Relaxed point defects in BiInTe (Pnma)

Each is one defect in a periodic cell, named by the atoms that it adds and removes. Nearby atoms may have rearranged, and its site needn't be the most stable one. Unless it was free, the lattice is the bulk crystal's, which may come from another functional.

One Te vacancy (Bi16In16Te15), relaxed in HSE06:
47
Lattice="0 8.8286 -5.3926 0 -8.8286 -5.3926 -17.417 0 0" pbc="T T T"
In -2.896 -1.108 -10.025
Bi -16.771 1.077 -9.79
In -11.828 -0.653 -9.178
Bi -8.122 1.113 -9.057
Te -3.09 -3.317 -8.184
Te -3.043 1.108 -8.193
Te -14.438 -1.15 -8.013
Te -14.451 3.283 -8.032
In -5.83 -3.28 -7.374
Bi -9.494 -1.033 -7.399
In -5.767 1.107 -7.369
Bi -9.363 3.25 -7.286
In -5.801 5.506 -7.346
Bi -9.273 -5.556 -7.242
Bi -0.568 -1.101 -6.296
Bi -0.584 3.3 -6.293
Bi -0.433 -5.536 -6.225
In -14.528 1.064 -6.184
In -14.433 5.494 -6.163
In -14.411 -3.329 -6.121
In -14.051 -7.807 -5.668
Te -5.643 -5.489 -5.506
Te -5.706 -1.086 -5.52
Te -5.697 3.296 -5.51
Te -5.638 7.711 -5.491
Te -11.712 -3.395 -5.26
Te -11.802 1.097 -5.317
Te -11.748 5.614 -5.29
In -2.896 -5.51 -4.655
In -2.971 -1.1 -4.657
In -2.966 3.308 -4.635
Bi -16.817 -3.26 -4.485
Bi -16.891 1.098 -4.52
Bi -16.812 5.439 -4.489
In -11.757 -5.781 -3.572
Bi -8.224 -3.294 -3.567
Bi -8.102 1.105 -3.623
Bi -8.247 5.526 -3.617
In -11.658 -1.135 -3.455
In -11.658 3.35 -3.487
Te -3.081 -3.306 -2.809
Te -3.038 1.097 -2.791
Te -14.292 -1.002 -2.41
Te -14.24 3.14 -2.321
In -5.748 1.109 -1.922
Bi -9.271 -1.046 -1.816
Bi -0.45 -1.113 -0.825

One Te vacancy (Bi16In16Te15, charge -1, atomic moments summing to 0.6 μB), relaxed in HSE06:
47
Lattice="0 8.8286 -5.3926 0 -8.8286 -5.3926 -17.417 0 0" pbc="T T T"
In -2.897 -1.095 -10.008
Bi -16.761 1.041 -9.796
In -11.937 -0.632 -9.395
Bi -8.166 1.21 -9.038
Te -3.093 -3.315 -8.191
Te -3.051 1.126 -8.183
Te -14.442 3.228 -8.074
Te -14.448 -1.227 -7.949
Bi -9.633 -0.984 -7.527
In -5.844 -3.252 -7.393
In -5.788 1.121 -7.385
In -5.772 5.552 -7.338
Bi -9.287 -5.5 -7.241
Bi -9.243 3.345 -7.149
Bi -0.531 -1.121 -6.279
Bi -0.528 3.295 -6.313
Bi -0.43 -5.568 -6.227
In -14.514 1.041 -6.209
In -14.476 5.421 -6.226
In -14.369 -3.377 -6.027
In -14.042 -8.029 -5.662
Te -5.65 -5.456 -5.502
Te -5.695 -1.068 -5.525
Te -5.684 3.318 -5.519
Te -5.638 7.746 -5.47
Te -11.8 1.118 -5.294
Te -11.793 5.539 -5.347
Te -11.657 -3.325 -5.225
In -2.897 -5.504 -4.665
In -2.956 -1.088 -4.665
In -2.945 3.319 -4.685
Bi -16.827 -3.307 -4.453
Bi -16.861 1.095 -4.516
Bi -16.803 5.44 -4.485
In -11.612 -5.806 -3.554
Bi -8.122 1.138 -3.593
Bi -8.264 5.563 -3.647
Bi -8.221 -3.239 -3.502
In -11.686 3.358 -3.47
In -11.687 -1.105 -3.44
Te -3.052 -3.295 -2.808
Te -3.042 1.114 -2.807
Te -14.375 -1.096 -2.515
Te -14.195 3.057 -2.188
In -5.751 1.136 -1.914
Bi -9.31 -0.993 -1.768
Bi -0.469 -1.132 -0.821

One Te vacancy (Bi16In16Te15, charge -2), relaxed in HSE06:
47
Lattice="0 8.8286 -5.3926 0 -8.8286 -5.3926 -17.417 0 0" pbc="T T T"
In -2.906 -1.082 -10.008
Bi -16.811 1.038 -9.815
In -11.968 -0.55 -9.418
Bi -8.177 1.248 -8.997
In -11.576 2.789 -8.698
Te -3.079 -3.322 -8.237
Te -3.022 1.145 -8.183
Te -14.553 3.205 -8.054
Te -14.405 -1.26 -7.894
Bi -9.658 -0.981 -7.547
In -5.817 -3.231 -7.422
In -5.768 1.123 -7.395
Bi -9.285 -5.474 -7.276
Bi -9.063 3.382 -7.021
Bi -0.371 3.308 -6.414
Bi -0.454 -5.571 -6.252
Bi -0.521 -1.127 -6.286
In -14.517 1.02 -6.19
In -14.487 5.42 -6.243
In -14.327 -3.416 -5.953
In -14.092 -8.083 -5.689
Te -5.704 3.348 -5.571
Te -5.668 -5.437 -5.516
Te -5.678 -1.069 -5.524
Te -5.639 7.783 -5.482
Te -11.806 5.55 -5.378
Te -11.793 1.118 -5.307
Te -11.646 -3.437 -5.077
In -2.913 3.346 -4.877
In -2.912 -5.49 -4.682
In -2.942 -1.083 -4.663
Bi -16.877 1.106 -4.525
Bi -16.805 5.456 -4.501
Bi -16.843 -3.332 -4.444
Bi -8.251 5.589 -3.671
Bi -8.128 1.151 -3.617
Bi -8.243 -3.239 -3.474
In -11.695 3.374 -3.499
In -11.696 -1.128 -3.447
Te -3.049 1.156 -2.872
Te -2.986 -3.291 -2.797
Te -14.411 -1.122 -2.571
Te -14.188 3.046 -2.172
In -5.74 -3.226 -2.002
In -5.741 1.158 -1.947
Bi -9.317 -0.966 -1.766
Bi -0.499 -1.137 -0.849
